Relaxed structures: Pnma Mg2SiO4(100) on Immm RbO(011)

2 cells of Mg2SiO4(100) on 3 of RbO(011), with [01-1] along [31-1]; the film is strained by +4.5% and −2.9% in the plane and −0.4% along its normal. The learned potential PET-MAD placed the film on the substrate, for up to three pairs of terminations. DFT then relaxed up to 6 Å on each side of the interface, with the rest of the substrate held and the rest of the film rigid, and the same atoms of each slab alone.

The interface (32 Mg, 88 O, 24 Rb and 16 Si atoms), relaxed in r2SCAN+rVV10:
160
Lattice="-6.21 -4.6033 0 6.21 -4.6033 0 0 0 50.4" pbc="T T F"
Rb -0.013 -7.579 6.978
Rb -2.083 -2.975 6.978
Rb 2.057 -2.975 6.978
O -4.156 -4.752 7.533
O -0.016 -4.752 7.533
O 4.124 -4.752 7.533
O -4.157 -3.763 8.682
O -0.017 -3.763 8.682
O 4.123 -3.763 8.682
Rb -2.082 -5.559 9.223
Rb 2.059 -5.559 9.223
Rb -0.011 -0.956 9.223
Rb -4.14 -3.698 11.545
Rb 0 -3.698 11.545
Rb 4.14 -3.698 11.545
O -2.07 -5.503 12.081
O 2.07 -5.503 12.081
O 0 -0.9 12.081
O 0 -9.127 13.238
O -2.07 -4.524 13.238
O 2.07 -4.524 13.238
Rb 0 -6.329 13.774
Rb -2.07 -1.726 13.774
Rb 2.07 -1.725 13.774
Rb 0 -9.058 16.086
Rb -2.07 -4.454 16.086
Rb 2.07 -4.454 16.086
O 0 -6.26 16.622
O -2.07 -1.656 16.622
O 2.07 -1.656 16.622
O -4.14 -5.28 17.778
O 0 -5.28 17.778
O 4.14 -5.28 17.778
Rb -2.069 -7.118 18.251
Rb 2.041 -7.065 18.333
Rb 0.033 -2.462 18.332
Rb -4.164 -5.14 20.622
Rb 0.078 -5.141 20.623
Rb 4.168 -5.401 20.809
O -2.04 -7.125 20.897
O 1.889 -7.036 21.406
O 0.239 -2.432 21.406
O -2.042 -6.024 21.911
O 1.905 -6.088 22.565
O 0.226 -1.485 22.567
Rb -0.349 -7.822 22.879
Rb 2.476 -3.222 22.875
Rb -2.039 -3.372 22.964
Mg 1.177 -5.815 24.44
Mg 0.963 -1.211 24.439
O -3.431 -5.061 24.792
O -0.639 -5.061 24.792
O 2.817 -4.979 24.956
O 5.535 -4.979 24.959
Si -2.035 -5.651 25.452
O -2.035 -7.24 25.593
Si 4.175 -5.605 25.601
O -2.035 -2.602 25.672
O 1.071 -7.081 25.926
O 1.069 -2.477 25.926
Mg -0.527 -8.27 26.538
Mg -3.557 -3.704 26.481
Mg -0.513 -3.703 26.483
Mg 2.667 -3.667 26.534
O -2.035 -4.958 26.971
O 4.174 -4.911 27.109
Si 1.077 -6.361 27.442
O -5.135 -4.757 27.397
O 1.069 -4.757 27.396
Si 1.062 -1.757 27.441
O -0.247 -7.014 28.142
O 2.39 -7.035 28.136
O -0.253 -2.428 28.136
O 2.384 -2.414 28.142
Mg -2.036 -6.05 28.703
Mg 4.174 -6.072 28.736
Mg 1.08 -8.379 29.298
Mg 1.077 -3.776 29.297
O -3.344 -4.732 29.888
O -0.703 -4.712 29.891
O 2.866 -4.732 29.888
O 5.508 -4.712 29.891
O -2.047 -7.048 30.615
Si -2.029 -4.05 30.589
Si 4.181 -4.05 30.589
O -2.047 -2.445 30.615
O 1.066 -7.273 30.976
O 1.066 -2.67 30.976
Mg -3.583 -6.002 31.536
Mg -0.478 -6.001 31.536
Mg 2.627 -6.002 31.536
Mg -0.478 -1.397 31.536
O -2.024 -4.732 32.096
O 4.186 -4.732 32.096
Si 1.071 -7.955 32.483
O -5.121 -4.956 32.457
O 1.089 -4.956 32.457
Si 1.071 -3.351 32.483
O -0.255 -7.293 33.181
O 2.385 -7.271 33.185
O -0.255 -2.689 33.181
O 2.385 -2.667 33.185
Mg -2.031 -3.633 33.778
Mg 4.179 -3.633 33.778
Mg 1.075 -5.935 34.332
Mg 1.075 -1.332 34.332
O -3.36 -4.992 34.929
O -0.72 -4.972 34.925
O 2.85 -4.992 34.929
O 5.49 -4.972 34.925
Si -2.035 -5.654 35.627
Si 4.175 -5.654 35.627
O -2.019 -7.26 35.654
O -2.019 -2.656 35.654
O 1.08 -7.034 36.014
O 1.08 -2.431 36.014
Mg -0.48 -8.305 36.574
Mg -3.585 -3.702 36.575
Mg -0.48 -3.702 36.574
Mg 2.625 -3.702 36.575
O -2.039 -4.973 37.133
O 4.171 -4.973 37.133
Si 1.073 -6.353 37.521
O -5.153 -4.748 37.495
O 1.057 -4.748 37.495
Si 1.073 -1.75 37.521
O -0.241 -7.036 38.222
O 2.4 -7.014 38.218
O -0.241 -2.433 38.222
O 2.4 -2.411 38.218
Mg -2.029 -6.08 38.81
Mg 4.181 -6.08 38.81
Mg 1.069 -8.351 39.405
Mg 1.069 -3.748 39.405
O -3.353 -4.721 39.927
O -0.717 -4.726 39.928
O 2.857 -4.721 39.927
O 5.493 -4.726 39.928
Si -2.035 -4.061 40.614
Si 4.175 -4.061 40.614
O -2.034 -7.063 40.729
O -2.034 -2.459 40.729
O 1.07 -7.218 41.083
O 1.07 -2.614 41.083
Mg -3.647 -5.954 41.612
Mg -0.423 -5.954 41.613
Mg 2.563 -5.954 41.612
Mg -0.423 -1.351 41.613
O -2.036 -4.78 42.127
O 4.174 -4.78 42.127
O -5.14 -4.885 42.429
O 1.07 -4.885 42.429
Si 1.07 -7.907 42.613
Si 1.07 -3.304 42.613
O -0.3 -7.297 43.261
O 2.438 -7.294 43.263
O -0.3 -2.693 43.261
O 2.438 -2.691 43.263
Mg -2.037 -3.387 43.426
Mg 4.173 -3.387 43.426

The strained slab of Pnma Mg2SiO4(100) alone (32 Mg, 64 O and 16 Si atoms), relaxed in r2SCAN+rVV10:
112
Lattice="-6.21 -4.6033 0 6.21 -4.6033 0 0 0 32" pbc="T T F"
Mg 1.071 -5.674 6.652
Mg 1.071 -1.071 6.652
O -3.401 -4.985 6.776
O -0.667 -4.985 6.777
O 2.809 -4.985 6.776
O 5.543 -4.985 6.777
Si -2.034 -5.6 7.43
Si 4.176 -5.6 7.43
O -2.034 -7.182 7.616
O -2.034 -2.578 7.616
O 1.071 -7.087 7.921
O 1.071 -2.484 7.921
Mg -0.547 -8.253 8.437
Mg -3.522 -3.649 8.435
Mg -0.547 -3.649 8.437
Mg 2.688 -3.649 8.435
O -2.034 -4.913 8.962
O 4.176 -4.913 8.962
O -5.138 -4.766 9.313
O 1.073 -4.766 9.313
Si 1.07 -6.369 9.436
Si 1.07 -1.765 9.436
O -0.25 -7.026 10.12
O 2.39 -7.03 10.12
O -0.25 -2.423 10.12
O 2.39 -2.427 10.12
Mg -2.035 -6.049 10.649
Mg 4.175 -6.049 10.649
Mg 1.079 -8.386 11.251
Mg 1.079 -3.782 11.251
O -3.344 -4.734 11.833
O -0.702 -4.713 11.836
O 2.866 -4.734 11.833
O 5.508 -4.713 11.836
Si -2.029 -4.051 12.534
Si 4.181 -4.051 12.534
O -2.047 -7.049 12.561
O -2.047 -2.446 12.561
O 1.066 -7.274 12.922
O 1.066 -2.671 12.922
Mg -3.583 -6.003 13.481
Mg -0.478 -6.002 13.481
Mg 2.627 -6.003 13.481
Mg -0.478 -1.399 13.481
O -2.024 -4.733 14.041
O 4.186 -4.733 14.041
Si 1.071 -7.956 14.429
O -5.121 -4.957 14.402
O 1.089 -4.957 14.402
Si 1.071 -3.352 14.429
O -0.254 -7.294 15.126
O 2.385 -7.272 15.13
O -0.255 -2.691 15.126
O 2.385 -2.668 15.13
Mg -2.031 -3.634 15.723
Mg 4.179 -3.634 15.723
Mg 1.075 -5.936 16.277
Mg 1.075 -1.333 16.277
O -3.36 -4.993 16.875
O -0.72 -4.973 16.871
O 2.85 -4.993 16.875
O 5.49 -4.973 16.871
O -2.018 -7.261 17.599
Si -2.034 -5.655 17.572
Si 4.176 -5.655 17.572
O -2.018 -2.658 17.599
O 1.08 -7.035 17.959
O 1.08 -2.432 17.959
Mg -0.48 -8.306 18.519
Mg -3.584 -3.703 18.521
Mg -0.48 -3.703 18.519
Mg 2.626 -3.703 18.521
O -2.039 -4.974 19.079
O 4.171 -4.974 19.079
O -5.153 -4.749 19.44
O 1.057 -4.749 19.44
Si 1.073 -6.354 19.466
Si 1.073 -1.751 19.466
O -0.241 -7.037 20.167
O 2.4 -7.015 20.163
O -0.241 -2.434 20.167
O 2.4 -2.412 20.163
Mg -2.029 -6.081 20.755
Mg 4.181 -6.081 20.755
Mg 1.069 -8.353 21.35
Mg 1.069 -3.749 21.35
O -3.353 -4.722 21.872
O -0.717 -4.727 21.873
O 2.857 -4.722 21.872
O 5.493 -4.727 21.873
Si -2.034 -4.062 22.56
Si 4.176 -4.062 22.56
O -2.034 -7.064 22.674
O -2.034 -2.46 22.674
O 1.071 -7.219 23.029
O 1.071 -2.615 23.029
Mg -3.647 -5.955 23.558
Mg -0.423 -5.955 23.558
Mg 2.563 -5.955 23.558
Mg -0.423 -1.352 23.558
O -2.036 -4.782 24.072
O 4.174 -4.782 24.072
O -5.14 -4.886 24.374
O 1.07 -4.886 24.374
Si 1.07 -7.908 24.558
Si 1.07 -3.305 24.558
O -0.3 -7.298 25.206
O 2.438 -7.295 25.209
O -0.3 -2.694 25.206
O 2.438 -2.692 25.209
Mg -2.037 -3.388 25.372
Mg 4.173 -3.388 25.372
